Relaxed surfaces of ZnCd2SSe2 (Imm2)

Miller indices refer to the conventional cell with roughly a = 4.1 Å, b = 12.5 Å, c = 5.8 Å. A slab's termination, or an adsorbate's site, needn't be the most stable one. Unless it was free, the lattice is the bulk crystal's, which may come from another functional.

A (100) slab (10 Cd, 5 S, 10 Se and 5 Zn atoms), relaxed in r2SCAN+rVV10:
30
Lattice="5.8759 0 0 0 12.4953 0 0 0 22.5708" pbc="T T F"
Se 4.394 1.911 6.914
Se 4.394 10.585 6.914
S 4.157 6.248 7.241
Cd 5.411 4.162 7.616
Cd 5.411 8.333 7.616
Zn 5.532 0 7.764
Cd 2.924 1.987 9.096
Cd 2.924 10.509 9.096
Se 1.58 4.259 9.211
Zn 3.037 6.248 9.249
Se 1.58 8.237 9.211
S 1.321 0 9.314
Zn 0.058 0 11.285
Se 4.451 1.959 11.285
Cd 5.831 4.223 11.285
S 4.249 6.248 11.285
Cd 5.831 8.272 11.285
Se 4.451 10.536 11.285
S 1.321 0 13.257
Zn 3.037 6.248 13.322
Se 1.58 4.259 13.359
Se 1.58 8.237 13.359
Cd 2.924 1.987 13.475
Cd 2.924 10.509 13.475
Zn 5.532 0 14.807
Cd 5.411 4.162 14.955
Cd 5.411 8.333 14.955
S 4.157 6.248 15.329
Se 4.394 1.911 15.656
Se 4.394 10.585 15.656

A (010) slab (6 Cd, 3 S, 6 Se and 3 Zn atoms), relaxed in r2SCAN+rVV10:
18
Lattice="4.0954 0 0 0 5.8759 0 0 0 30.8333" pbc="T T F"
Se 2.048 1.585 6.981
Cd 0 0.228 7.716
Zn 2.048 2.86 9.037
S 0 4.095 9.188
Se 2.048 1.43 11.081
Cd 0 5.647 11.212
Cd 2.048 2.678 13.403
Se 0 4.327 13.467
S 2.048 1.126 15.417
Zn 0 5.787 15.417
Cd 2.048 2.678 17.43
Se 0 4.327 17.367
Cd 0 5.647 19.621
Se 2.048 1.43 19.752
S 0 4.095 21.645
Zn 2.048 2.86 21.796
Cd 0 0.228 23.117
Se 2.048 1.585 23.852

A (132) slab (10 Cd, 5 S, 10 Se and 5 Zn atoms), relaxed in r2SCAN+rVV10 with the first 6 atoms held:
30
Lattice="7.2013 0 0 0.0682 10.0802 0 0 0 22.9208" pbc="T T F"
S 4.966 4.309 11.332
Cd 0.001 0.045 11.36
Cd 2.604 3.404 11.463
Zn 4.88 6.682 11.511
Se 7.176 7.505 11.477
Se 2.524 0.783 11.588
Se 2.379 0.672 7.085
Se 5.117 4.044 7.189
S 0.124 7.851 7.208
Cd 2.776 3.122 7.721
Cd 5.321 6.532 7.758
Zn 0.335 10.002 7.884
Cd 1.225 6.834 9.221
Cd 3.676 0.075 9.294
S 6.066 1.025 9.311
Zn 6.014 3.404 9.364
Se 1.142 4.203 9.405
Se 3.733 7.533 9.533
S 3.757 7.617 13.383
Se 5.908 0.827 13.499
Cd 5.99 3.458 13.541
Zn 3.718 9.968 13.605
Se 1.346 4.15 13.661
Cd 1.35 6.795 13.68
Zn 2.879 2.964 15.072
Cd 5.178 6.556 15.144
Cd 0.511 9.916 15.129
S 2.697 0.758 15.524
Se 4.833 4.086 15.817
Se 0.231 7.502 15.956

A (130) slab (20 Cd, 10 S, 20 Se and 10 Zn atoms), relaxed in r2SCAN+rVV10:
60
Lattice="5.8759 0 0 0 17.5238 0 0 0 29.1263" pbc="T T F"
Cd 5.776 14.754 8.35
Se 4.259 4.432 8.466
Cd 5.864 8.787 8.489
Se 1.592 12.984 8.457
Zn 5.738 2.743 8.65
Se 1.757 7.119 8.649
Se 4.137 16.539 8.689
S 4.049 10.221 8.841
S 1.349 1.222 8.884
Cd 2.813 2.916 10.13
Cd 5.751 11.706 10.072
Cd 2.777 14.745 10.12
Cd 5.779 5.87 10.153
Zn 2.938 8.647 10.213
Zn 5.786 17.501 10.288
Se 1.447 10.12 11.518
Se 4.412 1.475 11.649
S 1.169 16.036 11.645
S 4.197 7.25 11.654
Se 4.381 13.31 11.655
Se 1.464 4.491 11.759
Cd 5.711 8.723 13.047
Cd 2.714 17.519 13.004
Zn 2.937 5.89 13.12
Cd 2.782 11.772 13.082
Zn 5.837 14.633 13.104
Cd 5.722 3.082 13.269
Se 4.397 16.078 14.439
Se 1.476 7.282 14.51
S 1.19 13.175 14.498
S 4.128 4.496 14.628
Se 4.414 10.39 14.617
Se 1.459 1.593 14.687
Cd 2.784 14.59 15.858
Zn 2.899 3.039 16.022
Cd 5.72 5.899 16.044
Zn 5.875 11.782 16.006
Cd 5.652 0.152 16.122
Cd 2.773 8.949 16.08
Se 4.401 13.181 17.368
S 4.107 1.635 17.481
Se 1.443 4.361 17.472
S 1.259 10.422 17.473
Se 1.474 16.197 17.478
Se 4.385 7.552 17.608
Zn 2.849 0.171 18.838
Zn 0 9.025 18.913
Cd 5.715 2.927 19.007
Cd 2.841 11.802 18.973
Cd 5.751 14.756 18.997
Cd 2.813 5.965 19.054
S 4.287 16.449 20.242
S 1.111 7.45 20.286
Se 1.199 1.133 20.437
Se 4.695 10.553 20.477
Zn 2.8 14.928 20.477
Cd 2.926 8.885 20.637
Se 4.53 4.687 20.67
Se 1.321 13.239 20.66
Cd 2.838 2.918 20.776
